Relaxed point defects in C6B5N5 (Cc)

Each is one defect in a periodic cell, named by the atoms that it adds and removes. Nearby atoms may have rearranged, and its site needn't be the most stable one. Unless it was free, the lattice is the bulk crystal's, which may come from another functional.

One interstitial C atom (B60C73N60, charge -1, atomic moments summing to 0.5 μB), loosely relaxed in r2SCAN+rVV10:
193
Lattice="4.0043 0 7.8967 -8.7469 0 4.0975 2.0021 -19.8864 3.9484" pbc="T T T"
C -0.576 -3.067 1.297
C -0.613 -0.619 1.287
C -0.751 -6.738 2.023
C -0.811 -4.3 1.977
C -0.861 -1.842 1.955
C -1.27 -6.721 3.332
C -1.338 -4.284 3.309
C -1.389 -1.834 3.293
N -1.042 -11.738 3.53
N -1.234 -9.257 3.457
N -4.875 -4.384 3.5
N -4.933 -1.879 3.477
C 1.928 -18.059 3.905
C 1.99 -15.616 3.925
C 1.97 -13.162 4.045
C -1.561 -5.507 3.975
C -1.63 -3.056 3.965
C -1.664 -0.608 3.952
B 1.952 -0.626 4.034
B 2.061 -10.645 4.086
B -1.519 -8.012 4.088
B 2.053 -5.633 4.074
B 1.995 -3.13 4.05
B -5.207 -0.625 4.135
B -1.397 -10.52 4.156
B -5.106 -5.634 4.176
B -5.167 -3.13 4.152
B -0.988 -13.017 4.334
C 0.668 -13.187 4.931
C 1.4 -18.053 5.24
C 1.454 -15.617 5.245
C -2.092 -5.526 5.322
C -2.156 -3.065 5.295
C -2.193 -0.614 5.284
N 1.567 -10.619 5.422
N 1.555 -8.132 5.42
N -2.041 -7.977 5.437
N 1.524 -5.632 5.409
N 1.464 -3.131 5.385
N 1.418 -0.628 5.367
N -2.029 -15.503 5.467
N -1.883 -12.999 5.538
N -5.609 -10.632 5.529
N -1.935 -10.488 5.495
N -5.602 -8.134 5.523
N -5.638 -5.633 5.509
N -5.698 -3.13 5.486
N -5.74 -0.626 5.468
C 2.11 -13.157 5.558
C 1.126 -19.272 5.901
C 1.156 -16.816 5.908
C 1.182 -14.324 5.879
C -2.441 -1.838 5.95
C -2.322 -6.741 6.024
C -2.39 -4.301 5.974
B 1.177 -1.878 6.039
B -2.419 -19.256 6.082
B -2.365 -16.747 6.1
B -2.256 -14.24 6.139
B 1.34 -11.912 6.064
B 1.302 -9.388 6.086
B -2.263 -9.25 6.132
B 1.29 -6.881 6.084
B 1.235 -4.381 6.063
B -5.985 -1.877 6.139
B -5.903 -11.885 6.176
B -2.203 -11.764 6.156
B -5.87 -9.381 6.187
B -5.875 -6.88 6.183
B -5.929 -4.38 6.162
C 0.599 -19.267 7.232
C 0.618 -16.814 7.248
C -6.529 -16.842 7.348
C 0.654 -14.345 7.283
C -2.841 -6.722 7.334
C -2.917 -4.285 7.305
C -2.972 -1.838 7.289
N -2.948 -19.26 7.418
N -2.915 -16.754 7.43
C -6.462 -14.394 7.387
N 0.734 -11.911 7.409
N 0.781 -9.398 7.428
N 0.769 -6.889 7.423
N 0.708 -4.384 7.398
N 0.646 -1.88 7.374
N -2.856 -14.253 7.453
N -6.463 -11.905 7.496
N -2.81 -11.753 7.467
N -6.409 -9.394 7.514
N -2.816 -9.261 7.457
N -6.406 -6.887 7.517
N -6.46 -4.383 7.496
N -6.519 -1.879 7.473
C 0.344 -18.032 7.9
C 0.381 -15.567 7.926
C 3.953 -3.059 7.863
C -3.249 -0.616 7.948
C 3.917 -0.618 7.851
B 3.956 -18.008 7.983
B 4.026 -15.505 8.012
C 0.455 -13.143 8.001
C -3.139 -5.507 7.974
C -3.212 -3.058 7.961
B 0.416 -3.131 8.05
B 0.37 -0.625 8.031
B -3.199 -18.004 8.084
B -3.15 -15.501 8.103
B -3.074 -13.008 8.131
B 0.504 -10.657 8.087
B -3.075 -10.515 8.125
B 0.519 -8.144 8.088
B -3.099 -8.012 8.086
B 0.48 -5.635 8.075
B -6.667 -8.138 8.183
C -0.186 -18.046 9.244
C 3.489 -5.524 9.22
N 3.417 -18.01 9.313
C -0.131 -15.6 9.271
N 3.479 -15.506 9.336
C -0.042 -13.17 9.316
N 3.528 -7.973 9.328
C -3.674 -5.525 9.32
C -3.739 -3.067 9.292
C -3.776 -0.622 9.28
N -3.736 -18.007 9.417
N -3.677 -15.503 9.442
N 3.64 -12.999 9.397
N -0.014 -10.632 9.428
N 3.583 -10.485 9.365
N -0.007 -8.135 9.428
N -3.638 -7.976 9.428
N -0.048 -5.634 9.411
N -0.113 -3.131 9.386
N -0.158 -0.626 9.367
N -3.575 -12.998 9.477
N -3.601 -10.488 9.462
C -0.457 -19.268 9.899
C -0.424 -16.826 9.923
C -4.024 -1.845 9.948
B 3.152 -19.259 9.976
B 3.18 -16.753 9.987
C -0.343 -14.381 9.958
B 3.293 -9.243 10.023
C -3.91 -6.74 10.019
C -3.972 -4.302 9.973
B -0.399 -1.877 10.039
B -4.004 -19.258 10.079
B -3.972 -16.754 10.093
B -3.878 -14.252 10.129
B 3.316 -14.256 10.053
B -0.281 -11.883 10.073
B -3.836 -11.752 10.141
B 3.389 -11.748 10.074
B -0.264 -9.383 10.093
B -3.88 -9.243 10.122
B -0.28 -6.882 10.086
B -0.34 -4.382 10.062
C -0.984 -19.273 11.231
N 2.62 -19.262 11.31
C -0.946 -16.823 11.257
N 2.646 -16.758 11.319
C -0.864 -14.368 11.302
C -4.43 -6.721 11.329
C -4.5 -4.285 11.304
C -4.554 -1.84 11.288
N -4.537 -19.262 11.412
N -4.504 -16.758 11.426
N 2.86 -14.267 11.395
N -0.816 -11.916 11.414
N -0.795 -9.403 11.429
N -0.809 -6.891 11.422
N -4.389 -14.257 11.47
N -4.327 -11.753 11.489
N -4.397 -9.258 11.456
C -1.233 -18.05 11.903
C -1.171 -15.59 11.947
B 2.372 -18.005 11.978
B 2.492 -15.495 12.015
C -1.095 -13.151 12.018
C -4.724 -5.507 11.971
B -1.068 -10.655 12.099
B -4.629 -10.513 12.134
B -1.063 -8.142 12.088
B -4.684 -8.009 12.084
B -4.607 -13.009 12.154
C -1.762 -18.062 13.239
N 1.855 -18.006 13.319
C -1.701 -15.618 13.278
C -1.619 -13.171 13.314
C -2.038 -19.282 13.897
C -1.999 -16.843 13.918
C -1.927 -14.39 13.963
C -2.565 -19.281 15.229

One interstitial N atom (B60C72N61, charge +1), loosely relaxed in r2SCAN+rVV10:
193
Lattice="4.0043 0 7.8967 -8.7469 0 4.0975 2.0021 -19.8864 3.9484" pbc="T T T"
C -0.537 -3.05 1.299
C -0.598 -0.6 1.286
C -0.746 -4.279 1.982
C -0.837 -1.822 1.953
C -0.65 -6.727 2.054
C -1.289 -4.259 3.305
C -1.371 -1.822 3.287
C -1.163 -6.7 3.366
N -1.217 -11.755 3.487
N -1.166 -9.253 3.494
N -4.832 -4.388 3.516
N -4.945 -1.887 3.477
C 1.934 -18.027 3.909
C 1.971 -15.577 3.931
C -1.655 -0.591 3.948
C 2.01 -13.136 3.973
C -1.499 -5.481 3.974
C -1.605 -3.037 3.955
B 1.939 -0.635 4.035
B -1.513 -13.014 4.137
B 2.032 -10.636 4.07
B -1.463 -10.506 4.149
B -1.424 -7.999 4.128
B 1.985 -3.136 4.051
B -5.226 -0.637 4.134
B -5.055 -5.635 4.193
B -5.169 -3.139 4.152
C 1.406 -18.041 5.245
C 1.446 -15.594 5.264
C 1.493 -13.157 5.288
C -2.051 -5.495 5.306
C -2.15 -3.044 5.29
C -2.193 -0.594 5.28
N -2.11 -15.512 5.446
N 1.514 -10.62 5.404
N 1.602 -8.131 5.438
N 1.587 -5.633 5.434
N 1.469 -3.136 5.391
N 1.409 -0.634 5.37
N -2.067 -13.004 5.461
N -5.649 -10.62 5.5
N -2.04 -10.482 5.466
N -5.595 -8.131 5.522
N -1.952 -7.952 5.475
N -5.624 -5.636 5.514
N -5.715 -3.137 5.481
N -5.763 -0.635 5.467
C 1.136 -19.26 5.901
C 1.161 -16.813 5.918
C 1.211 -14.365 5.935
C -2.452 -1.808 5.945
B 1.242 -11.868 6.038
C -2.199 -6.695 6.013
C -2.371 -4.256 5.961
B 1.175 -1.885 6.044
B -2.434 -19.27 6.085
B -2.399 -16.767 6.1
B -2.358 -14.264 6.115
B -5.934 -11.867 6.131
B -2.358 -11.754 6.108
B 1.321 -9.369 6.098
B -2.302 -9.236 6.143
B 1.398 -6.876 6.129
B 1.29 -4.383 6.086
B -6.007 -1.887 6.135
B -5.884 -9.369 6.178
B -5.868 -6.878 6.186
B -5.934 -4.385 6.161
C 0.608 -19.258 7.236
C 0.631 -16.807 7.252
C 0.682 -14.352 7.277
C -2.927 -4.232 7.29
C -2.993 -1.804 7.273
N -2.964 -19.27 7.419
C -6.534 -16.808 7.351
N -2.93 -16.769 7.434
C -6.491 -14.354 7.374
N -2.9 -14.271 7.444
N 0.728 -11.907 7.392
N -2.967 -11.779 7.408
N -2.967 -9.302 7.41
C -2.337 -6.542 7.447
N 0.803 -4.387 7.436
N 0.649 -1.887 7.379
N -6.475 -11.909 7.476
N -6.432 -9.395 7.505
N 0.85 -9.392 7.452
N -6.388 -6.889 7.523
N 0.989 -6.885 7.501
N -6.463 -4.387 7.498
N -6.537 -1.886 7.47
C 3.933 -0.595 7.849
C 0.351 -18.026 7.907
C 0.391 -15.575 7.929
C -3.24 -3.019 7.945
C -3.254 -0.583 7.942
B 3.955 -18.019 7.992
B 4.004 -15.517 8.012
C 0.449 -13.134 7.98
B 4.044 -13.018 8.028
B 4.043 -10.522 8.028
C -3.036 -5.421 8.009
B 0.365 -0.636 8.035
B -3.211 -18.021 8.091
B -3.172 -15.522 8.107
B -3.188 -13.029 8.097
B 0.544 -10.634 8.103
B -3.28 -10.544 8.056
B 0.459 -3.138 8.069
B -6.649 -8.133 8.188
B 0.696 -8.131 8.166
B -6.671 -5.634 8.183
B 0.674 -5.632 8.151
B -2.809 -8.223 8.341
N -1.706 -7.352 8.267
C -0.18 -18.034 9.24
C 3.572 -5.511 9.237
N 3.425 -18.016 9.326
C -0.137 -15.591 9.26
N 3.481 -15.511 9.35
C -0.072 -13.154 9.292
C -3.58 -5.517 9.333
C -3.73 -3.049 9.289
C -3.776 -0.596 9.278
N -3.743 -18.018 9.426
N -3.698 -15.516 9.444
N -3.705 -13.014 9.437
N 3.538 -13.004 9.372
N 0.05 -10.621 9.445
N -3.798 -10.512 9.402
N 3.572 -10.492 9.381
N -3.734 -8.011 9.44
N 3.609 -7.965 9.362
N -0.074 -3.137 9.402
N -0.17 -0.636 9.369
N 0.177 -5.625 9.496
N 0.328 -8.145 9.56
C -0.456 -19.253 9.897
C -0.424 -16.81 9.915
C -0.367 -14.363 9.933
C -4.016 -1.818 9.948
B 3.151 -19.269 9.984
B 3.19 -16.766 10.001
B 3.251 -14.262 10.026
B 3.304 -11.754 10.045
C -3.866 -6.753 10.032
C -3.929 -4.287 9.975
B -0.399 -1.888 10.043
B -4.018 -19.271 10.083
B -3.98 -16.769 10.099
B -3.95 -14.268 10.111
B -0.294 -11.866 10.052
B -3.989 -11.766 10.094
B -4.04 -9.266 10.096
B 3.342 -9.237 10.051
B -0.239 -4.387 10.1
B -0.099 -9.37 10.153
B -0.079 -6.883 10.158
C -0.983 -19.249 11.229
C -0.952 -16.804 11.249
N 2.621 -19.269 11.319
N 2.657 -16.765 11.335
C -0.898 -14.351 11.275
C -4.379 -6.711 11.339
C -4.455 -4.271 11.309
C -4.535 -1.822 11.285
N -4.547 -19.269 11.418
N -4.51 -16.766 11.435
N 2.722 -14.26 11.36
N -0.841 -11.908 11.393
N -4.465 -14.264 11.452
N -4.463 -11.764 11.451
N -0.722 -9.396 11.45
N -4.482 -9.271 11.451
N -0.702 -6.889 11.461
C -1.233 -18.022 11.904
C -1.191 -15.573 11.927
B 2.374 -18.019 11.989
B 2.426 -15.515 12.01
C -1.134 -13.134 11.975
C -4.656 -5.49 11.99
C -4.759 -3.043 11.958
B -1.073 -10.635 12.085
B -1.001 -8.133 12.107
B -4.666 -8.01 12.095
C -1.761 -18.037 13.239
N 1.843 -18.017 13.323
C -1.718 -15.592 13.259
C -1.666 -13.155 13.284
C -2.033 -19.257 13.897
C -2.003 -16.812 13.913
C -1.954 -14.364 13.928
C -2.556 -19.257 15.232

One interstitial N atom (B60C72N61, charge -1), loosely relaxed in r2SCAN+rVV10:
193
Lattice="4.0043 0 7.8967 -8.7469 0 4.0975 2.0021 -19.8864 3.9484" pbc="T T T"
C -0.428 -3.072 1.335
C -0.523 -0.618 1.304
C -0.622 -4.314 2.025
C -0.737 -1.845 1.983
C -0.62 -6.767 2.053
C -1.193 -6.729 3.346
C -1.184 -4.291 3.343
C -1.264 -1.836 3.323
N -1.407 -9.273 3.394
N -4.809 -1.88 3.516
N -4.697 -4.371 3.563
C 1.958 -18.04 3.907
C 1.933 -15.578 3.912
C 1.954 -13.135 3.953
C -1.438 -5.515 4.006
C -1.49 -3.061 3.995
C -1.565 -0.612 3.974
B -1.64 -13.02 4.064
B 2.055 -10.635 4.076
B -1.665 -10.521 4.058
B -1.556 -8.016 4.063
B 2.049 -0.64 4.061
B -4.945 -5.629 4.232
B -5.01 -3.13 4.208
B -5.111 -0.634 4.163
C 1.428 -18.047 5.248
C 1.405 -15.594 5.243
C 1.421 -13.155 5.258
C -1.981 -5.529 5.347
C -2.026 -3.064 5.323
C -2.094 -0.612 5.305
N -2.11 -18.016 5.425
N -2.133 -15.514 5.415
N -2.152 -13.008 5.405
N 1.469 -10.617 5.386
N -2.154 -10.496 5.405
N 1.606 -8.131 5.442
N -2.034 -7.979 5.425
N 1.592 -3.136 5.428
N 1.516 -0.635 5.395
N -5.72 -10.609 5.479
N 1.665 -5.637 5.464
N -5.542 -3.136 5.542
N -5.644 -0.636 5.496
N -5.382 -5.634 5.607
N -5.273 -8.158 5.654
C 1.19 -19.273 5.915
C 1.15 -16.825 5.91
C 1.143 -14.371 5.903
B 1.152 -11.864 6.005
C -2.246 -6.746 6.039
C -2.263 -4.3 5.998
C -2.325 -1.838 5.974
B -2.35 -19.268 6.1
B -2.383 -16.767 6.084
B -2.402 -14.264 6.075
B -6.006 -11.856 6.101
B -2.408 -11.757 6.07
B 1.258 -9.367 6.076
B -2.352 -9.241 6.092
B 1.366 -6.88 6.118
B 1.365 -4.385 6.109
B 1.287 -1.886 6.073
B -5.733 -9.361 6.23
B -5.724 -4.394 6.235
B -5.862 -1.889 6.179
B -5.595 -6.903 6.284
C 0.668 -19.266 7.248
C 0.624 -16.815 7.24
C 0.603 -14.349 7.246
C -6.542 -16.813 7.338
N 0.59 -11.896 7.339
C -2.802 -4.275 7.32
C -2.863 -1.829 7.312
N -2.881 -19.268 7.434
N -2.914 -16.767 7.418
C -6.548 -14.351 7.351
N -2.931 -14.266 7.409
N -2.919 -11.765 7.411
N 0.659 -9.388 7.382
N -2.822 -9.269 7.443
N 0.804 -6.888 7.44
C -2.746 -6.721 7.354
N 0.824 -4.384 7.439
N 0.753 -1.883 7.406
N -6.499 -11.903 7.464
N -6.399 -1.889 7.512
N -6.289 -9.4 7.568
N -6.171 -6.892 7.612
N -6.273 -4.389 7.566
C 0.382 -18.042 7.907
C 0.346 -15.578 7.906
C 0.329 -13.132 7.935
B 3.906 -13.03 7.945
B 3.84 -10.545 7.912
B 4.004 -18.024 7.989
B 3.97 -15.524 7.974
B 0.33 -10.627 8.033
C -3.037 -5.498 7.979
C -3.097 -3.051 7.983
C -3.157 -0.608 7.967
B -3.162 -18.019 8.089
B -3.185 -15.518 8.077
B -3.188 -13.019 8.073
B -3.141 -10.517 8.087
B 0.44 -8.129 8.076
B -3.025 -8.016 8.102
B 0.561 -5.632 8.111
B 0.531 -3.133 8.088
B 0.465 -0.633 8.058
B -6.527 -8.136 8.237
B -6.503 -5.64 8.244
B -6.608 -3.141 8.197
C -0.148 -18.043 9.248
C -0.181 -15.591 9.237
C -0.203 -13.152 9.239
N 3.474 -18.02 9.323
N 3.441 -15.518 9.309
N 3.38 -13.015 9.282
N -0.248 -10.603 9.345
N 3.313 -10.511 9.256
N 3.496 -8.008 9.334
C -3.558 -5.507 9.32
C 3.744 -5.544 9.289
C -3.63 -3.056 9.313
C -3.691 -0.612 9.297
N -3.694 -18.02 9.423
N -3.719 -15.517 9.41
N -3.735 -13.012 9.4
N -3.707 -10.499 9.404
N -0.154 -8.119 9.38
N 0.042 -5.626 9.444
N 0.012 -3.128 9.425
N -0.061 -0.63 9.394
N -3.508 -7.977 9.465
C -0.386 -19.267 9.914
C -0.429 -16.82 9.908
C -0.455 -14.369 9.894
B 3.091 -11.765 9.937
B 3.232 -19.272 9.996
B 3.199 -16.77 9.982
B 3.156 -14.268 9.963
B -0.51 -11.857 9.973
B -4.022 -11.76 10.049
B -0.548 -9.346 10.025
B 3.1 -9.259 9.953
C -3.67 -6.714 10.04
C -3.845 -4.289 9.989
C -3.93 -1.835 9.968
B -3.933 -19.273 10.097
B -3.968 -16.77 10.08
B -3.998 -14.268 10.066
B -3.912 -9.251 10.107
B -0.309 -6.866 10.1
B -0.21 -4.377 10.11
B -0.283 -1.88 10.076
C -0.916 -19.261 11.245
C -0.956 -16.812 11.238
C -0.987 -14.346 11.24
N 2.702 -19.268 11.331
N 2.672 -16.767 11.317
N 2.637 -14.267 11.302
N -1.051 -11.891 11.312
N 2.586 -11.766 11.282
N -1.204 -9.362 11.296
C -4.368 -4.286 11.325
C -4.466 -1.835 11.306
N -4.464 -19.274 11.431
N -4.497 -16.772 11.415
N -4.54 -14.274 11.395
N -4.626 -11.785 11.353
N -4.574 -9.311 11.374
N -0.815 -6.859 11.419
C -3.789 -6.616 11.448
C -1.2 -18.038 11.904
C -1.234 -15.574 11.904
C -1.267 -13.126 11.924
B 2.425 -18.019 11.988
B 2.398 -15.518 11.976
B -1.325 -10.604 11.99
B -1.515 -8.037 12.045
C -4.687 -3.062 11.982
C -4.747 -0.612 11.964
C -4.423 -5.492 12.058
N -3.092 -7.557 12.217
B -4.333 -8.239 12.314
C -1.733 -18.043 13.245
C -1.758 -15.59 13.237
C -1.774 -13.151 13.239
C -1.976 -19.269 13.908
C -2.009 -16.821 13.905
C -2.021 -14.367 13.896
C -2.504 -19.263 15.241

One interstitial N atom (B60C72N61, charge -3), loosely relaxed in r2SCAN+rVV10:
193
Lattice="4.0043 0 7.8967 -8.7469 0 4.0975 2.0021 -19.8864 3.9484" pbc="T T T"
C -0.725 -3.067 1.215
C -0.682 -0.617 1.235
C -0.955 -4.312 1.888
C -0.975 -1.845 1.883
C -1.481 -4.285 3.224
C -1.504 -1.836 3.225
C -1.322 -6.716 3.284
N -5.082 -1.883 3.427
N -0.978 -11.708 3.523
N -1.114 -9.228 3.483
C 1.969 -18.049 3.906
C -1.681 -5.509 3.902
C -1.772 -3.063 3.882
C -1.734 -0.616 3.901
B -5.499 -5.706 4.044
B 1.844 -3.136 4.004
B 1.888 -0.613 4.007
B -1.501 -7.992 4.075
B 1.941 -5.65 4.06
B -5.385 -3.155 4.078
B -5.287 -0.624 4.103
B -1.268 -12.959 4.184
B -1.306 -10.471 4.175
C 1.438 -18.055 5.246
C -2.226 -5.522 5.246
C -2.306 -3.062 5.212
C -2.263 -0.614 5.232
C 1.591 -15.607 5.313
N 1.315 -3.13 5.343
N 1.358 -0.611 5.344
N -2.096 -17.988 5.431
C 1.729 -13.172 5.382
N -2.061 -7.952 5.41
N -5.93 -5.66 5.427
N 1.411 -5.64 5.396
N -5.908 -3.137 5.418
N -5.82 -0.617 5.438
N -1.93 -15.478 5.483
N -1.814 -12.964 5.521
N -1.872 -10.458 5.497
N 1.787 -8.118 5.547
N -5.444 -10.637 5.607
N 1.909 -10.646 5.575
N -5.68 -8.153 5.551
C 1.11 -19.277 5.878
C 1.252 -16.834 5.943
C -2.552 -4.297 5.882
C -2.561 -1.839 5.879
C 1.408 -14.386 6.005
C -2.421 -6.732 5.969
B 1.09 -4.396 6.03
B 1.067 -1.875 6.002
B -2.429 -19.246 6.072
B -2.273 -16.731 6.12
B -2.242 -9.214 6.134
B 1.324 -6.906 6.123
B -6.154 -4.408 6.089
B -6.123 -1.881 6.09
B -2.127 -14.22 6.167
B -5.688 -11.877 6.24
B 1.554 -11.869 6.16
B -2.101 -11.709 6.185
B -6.014 -6.919 6.162
B -5.76 -9.369 6.269
B 2.034 -9.358 6.425
N 3.492 -9.312 7.01
C 0.584 -19.269 7.21
C -3.094 -4.271 7.205
C -3.097 -1.83 7.216
C 0.727 -16.824 7.273
C -2.977 -6.706 7.266
N 0.529 -1.874 7.337
N -2.963 -19.249 7.407
C -6.44 -16.826 7.374
C 0.887 -14.367 7.356
N -2.789 -9.232 7.448
N 0.736 -6.9 7.448
N -6.631 -4.388 7.45
N 0.548 -4.394 7.365
N -6.645 -1.871 7.431
N -2.805 -16.737 7.456
C -6.291 -14.371 7.453
N -2.657 -14.229 7.503
N 1.017 -11.92 7.516
N -2.631 -11.719 7.518
N -6.45 -6.894 7.539
N -6.213 -11.923 7.59
N -6.174 -9.4 7.645
N 1.016 -9.396 7.572
C 3.862 -5.517 7.773
C 3.799 -3.062 7.775
C 3.847 -0.616 7.801
C 0.39 -18.048 7.903
C -3.319 -5.491 7.878
C -3.377 -3.051 7.871
C -3.323 -0.611 7.898
B 4.021 -17.979 7.994
C 0.546 -15.592 7.982
B -3.191 -7.992 8.05
B 0.256 -3.14 8.003
B 0.308 -0.617 8.007
B -3.147 -17.99 8.094
C -6.628 -15.594 8.08
B -2.986 -15.478 8.146
C 0.7 -13.146 8.077
B 0.53 -8.169 8.135
B 0.327 -5.665 8.054
C -6.499 -13.15 8.168
B -2.882 -12.971 8.182
B 0.725 -10.631 8.196
B -2.964 -10.464 8.185
B -6.405 -10.646 8.327
B -6.53 -8.137 8.293
C 3.369 -5.527 9.141
C -0.14 -18.054 9.244
C -3.871 -5.499 9.208
C -3.909 -3.053 9.202
C -3.85 -0.611 9.229
N 3.489 -17.981 9.33
C 0.022 -15.61 9.314
N 3.592 -7.957 9.314
N -0.304 -3.138 9.328
N -0.229 -0.618 9.341
N -3.68 -17.988 9.429
N 3.663 -15.466 9.386
C 0.173 -13.179 9.389
N 3.817 -12.948 9.429
N 3.819 -10.416 9.401
N -0.184 -8.163 9.393
N -3.774 -7.931 9.352
N -0.306 -5.663 9.35
N -3.513 -15.478 9.483
N -3.391 -12.969 9.519
N 0.119 -10.643 9.498
N -3.463 -10.443 9.509
C -0.472 -19.276 9.875
C -0.323 -16.836 9.943
C 3.222 -6.758 9.86
C -4.084 -6.715 9.906
C -4.167 -4.285 9.867
C -4.151 -1.834 9.875
B 3.16 -19.239 9.971
B 3.317 -16.72 10.018
C -0.159 -14.391 10.009
B 3.438 -9.198 10.046
B -0.64 -6.932 10.015
B -0.6 -4.409 9.986
B -0.538 -1.882 9.991
B -4.012 -19.244 10.068
B -3.855 -16.727 10.12
B 3.484 -14.199 10.068
B -0.106 -11.886 10.138
B 3.575 -11.669 10.068
B -0.31 -9.401 10.124
B -3.699 -14.213 10.171
B -3.648 -11.694 10.18
B -3.885 -9.174 10.283
C -1 -19.269 11.207
N -1.372 -6.956 11.247
C -4.59 -6.713 11.224
C -4.681 -4.28 11.2
C -4.677 -1.835 11.217
N 2.626 -19.242 11.307
C -0.849 -16.828 11.274
N -1.168 -4.413 11.305
N -4.543 -19.239 11.405
N 2.786 -16.729 11.356
C -0.694 -14.376 11.355
N 2.949 -14.218 11.407
N -0.853 -9.447 11.425
N -4.384 -16.723 11.457
N -4.213 -14.206 11.511
N -0.631 -11.937 11.486
N -4.118 -11.677 11.526
N -3.269 -8.907 11.694
C -1.191 -18.049 11.902
B -1.785 -8.329 11.937
B -4.616 -8.11 11.946
B 2.442 -17.984 11.992
C -1.033 -15.598 11.982
B 2.609 -15.47 12.044
B -4.554 -15.456 12.146
C -0.904 -13.16 12.071
B -0.967 -10.655 12.143
B -4.46 -10.302 12.065
B -4.402 -12.919 12.183
C -1.723 -18.054 13.242
C -1.563 -15.611 13.312
C -1.424 -13.179 13.383
C -2.055 -19.274 13.874
C -1.908 -16.835 13.941
C -1.749 -14.39 14.006
C -2.581 -19.27 15.207
